Trigonal Mg3AlGaS6 from first principles

Mg3AlGaS6 was derived from Mg3InGaO6 (R3m; itself a constructed crystal) by replacing In by Al, then replacing O by S.

Method
Structure relaxed by r2SCAN in our DFT code. Also run on that structure: the hybrid HSE06 (our DFT code). Relaxed separately: PBEsol (our DFT code).

Computing times, on virtual CPUs of a shared AMD EPYC server
Method | k-points | One run
r2SCAN (our DFT code) | 8×8×8 | 2.6 min on 1 CPU
PBEsol (our DFT code) | 8×8×8 | 75 s on 1 CPU
OFR2 (VASP) | 8×8×8 | not given
r2SCAN+D4 (our DFT code) | 8×8×8 | 1.7 min on 1 CPU
HSE06 (our DFT code) | 4×4×4 | 1.7 min on 2 CPUs
One run is the wall time to compute the 11-atom cell from scratch, at fixed geometry with those k-points, plus any analysis of its bands, orbitals and charges, which differs between methods.

A machine-learned potential finds that this structure, once disturbed, distorts and gains at least 15 meV per atom. The formation energy's elemental references include the S8 molecule.

Structure
The crystal is trigonal (R3m). Its primitive cell in fractional coordinates:
a, b, c = 3.851, 3.851, 18.083 Å; α, β, γ = 90°, 96.11°, 120°
S 0.8699 0.935 0.8049
S 0.6532 0.8266 0.4797
S 0.3142 0.6571 0.9713
S 0.1114 0.5557 0.6671
S 0.8622 0.4311 0.2932
S 0.1055 0.0528 0.1583
Mg 0.0161 0.008 0.0241
Mg 0.7463 0.8731 0.6194
Mg 0.9559 0.478 0.4339
Ga 0.226 0.613 0.8391
Al 0.4857 0.7428 0.2285

Properties
Property | r2SCAN | HSE06 | PBEsol
Band gap (eV) | 0.77 | 1.29 | 0.90
Formation energy (eV/atom) | −1.258 | n/a | −1.080
Volume per atom (Å³) | 20.95 | n/a | 20.74
Bulk modulus (GPa) | n/a | n/a | 67
Harmonic-mean electron mass (m_e) | 0.400 | n/a | 0.347

In r2SCAN the gap is direct; the valence edge is mainly S p; the conduction edge is mainly S p and Ga s. In VASP, PBEsol gives a band gap of 0.81 eV (while in our DFT code it gives 0.90 eV). Local-orbital BLYP in the program SIESTA disagrees on the band gap, giving 0.25 eV.

Stability
At 0 K, r2SCAN finds no imaginary vibration at the zone centre.